Relaxed structures: MnCo3Ga2

A uniaxial stress strained MnCo3Ga2 along [1-100]. Positive strain is tensile. Indices refer to the conventional cell of the ordered crystal (P-3m1). On the cubic axes of the simpler crystal in which Mn and Ga aren't told apart, [1-100] is of the type <211>. The atoms and the rest of the lattice relaxed, so that the only stress is the imposed one.

MnCo3Ga2 (P-3m1), spin-polarized, relaxed in PBEsol (VASP):
{"group": "P-3m1", "cell": {"a": 3.996, "c": 9.807}, "sites": [["Co", "2c", 0, 0, 0.2505], ["Co", "2d", "1/3", "2/3", 0.4176], ["Co", "2d", "1/3", "2/3", 0.918], ["Ga", "1a", 0, 0, 0], ["Ga", "1b", 0, 0, 0.5], ["Ga", "2d", "1/3", "2/3", 0.6736], ["Mn", "2d", "1/3", "2/3", 0.1661]]}

MnCo3Ga2 (P-3m1), -1.2% uniaxial strain along [1-100], spin-polarized, relaxed in r2SCAN (VASP):
{"group": "C2/m", "cell": {"a": 6.891, "b": 4.049, "c": 9.913, "beta": 90.63}, "sites": [["Co", "4i", 0.0001, 0, 0.7456], ["Co", "4i", 0.1666, 0.5, 0.0832], ["Co", "4i", 0.1669, 0.5, 0.5803], ["Ga", "2a", 0, 0, 0], ["Ga", "2c", 0, 0, 0.5], ["Ga", "4i", 0.1659, 0.5, 0.3264], ["Mn", "4i", 0.1671, 0.5, 0.8354]]}

MnCo3Ga2 (P-3m1), -1.2% uniaxial strain along [1-100], spin-polarized, relaxed in PBEsol (VASP):
{"group": "C2/m", "cell": {"a": 6.838, "b": 4.019, "c": 9.827, "beta": 90.64}, "sites": [["Co", "4i", 0.0002, 0, 0.7497], ["Co", "4i", 0.1666, 0.5, 0.0821], ["Co", "4i", 0.1669, 0.5, 0.5826], ["Ga", "2a", 0, 0, 0], ["Ga", "2c", 0, 0, 0.5], ["Ga", "4i", 0.166, 0.5, 0.3265], ["Mn", "4i", 0.167, 0.5, 0.834]]}

MnCo3Ga2 (P-3m1), +1.2% uniaxial strain along [1-100], spin-polarized, relaxed in r2SCAN (VASP):
{"group": "C2/m", "cell": {"a": 7.058, "b": 4.004, "c": 9.882, "beta": 90.62}, "sites": [["Co", "4i", 0.0001, 0, 0.2546], ["Co", "4i", 0.1665, 0.5, 0.4201], ["Co", "4i", 0.1667, 0.5, 0.9169], ["Ga", "2a", 0, 0, 0], ["Ga", "2c", 0, 0, 0.5], ["Ga", "4i", 0.1673, 0.5, 0.6736], ["Mn", "4i", 0.1664, 0.5, 0.1648]]}

MnCo3Ga2 (P-3m1), +1.2% uniaxial strain along [1-100], spin-polarized, relaxed in PBEsol (VASP):
{"group": "C2/m", "cell": {"a": 7.005, "b": 3.971, "c": 9.793, "beta": 90.76}, "sites": [["Co", "4i", 0.0001, 0, 0.7494], ["Co", "4i", 0.1664, 0.5, 0.4177], ["Co", "4i", 0.1667, 0.5, 0.9181], ["Ga", "2a", 0, 0, 0], ["Ga", "2c", 0, 0, 0.5], ["Ga", "4i", 0.1673, 0.5, 0.6736], ["Mn", "4i", 0.1664, 0.5, 0.1661]]}

MnCo3Ga2 (P-3m1), +2.4% uniaxial strain along [1-100], spin-polarized, relaxed in r2SCAN (VASP):
{"group": "C2/m", "cell": {"a": 7.142, "b": 3.984, "c": 9.869, "beta": 91.15}, "sites": [["Co", "4i", 0.0002, 0, 0.2547], ["Co", "4i", 0.1664, 0.5, 0.9169], ["Co", "4i", 0.1665, 0.5, 0.4202], ["Ga", "2a", 0, 0, 0], ["Ga", "2c", 0, 0, 0.5], ["Ga", "4i", 0.1678, 0.5, 0.6736], ["Mn", "4i", 0.1664, 0.5, 0.1649]]}

MnCo3Ga2 (P-3m1), +2.4% uniaxial strain along [1-100], spin-polarized, relaxed in PBEsol (VASP):
{"group": "C2/m", "cell": {"a": 7.088, "b": 3.947, "c": 9.782, "beta": 91.44}, "sites": [["Co", "4i", 0.0003, 0, 0.7494], ["Co", "4i", 0.1661, 0.5, 0.4178], ["Co", "4i", 0.1668, 0.5, 0.9181], ["Ga", "2a", 0, 0, 0], ["Ga", "2c", 0, 0, 0.5], ["Ga", "4i", 0.1681, 0.5, 0.6736], ["Mn", "4i", 0.1661, 0.5, 0.1662]]}

MnCo3Ga2 (P-3m1), +2.4% uniaxial strain along [1-100], other dimensions held, spin-polarized, relaxed in r2SCAN (VASP):
{"group": "C2/m", "cell": {"a": 7.142, "b": 4.027, "c": 9.896, "beta": 90.0}, "sites": [["Co", "4i", 0.0002, 0, 0.2549], ["Co", "4i", 0.1663, 0.5, 0.0829], ["Co", "4i", 0.1666, 0.5, 0.5793], ["Ga", "2a", 0, 0, 0], ["Ga", "2c", 0, 0, 0.5], ["Ga", "4i", 0.1677, 0.5, 0.326], ["Mn", "4i", 0.1665, 0.5, 0.8348]]}

MnCo3Ga2 (P-3m1), +2.4% uniaxial strain along [1-100], other dimensions held, spin-polarized, relaxed in PBEsol (VASP):
{"group": "C2/m", "cell": {"a": 7.088, "b": 3.996, "c": 9.807, "beta": 90.0}, "sites": [["Co", "4i", 0.0005, 0, 0.251], ["Co", "4i", 0.1662, 0.5, 0.582], ["Co", "4i", 0.167, 0.5, 0.0818], ["Ga", "2a", 0, 0, 0], ["Ga", "2c", 0, 0, 0.5], ["Ga", "4i", 0.1679, 0.5, 0.3261], ["Mn", "4i", 0.1662, 0.5, 0.8338]]}
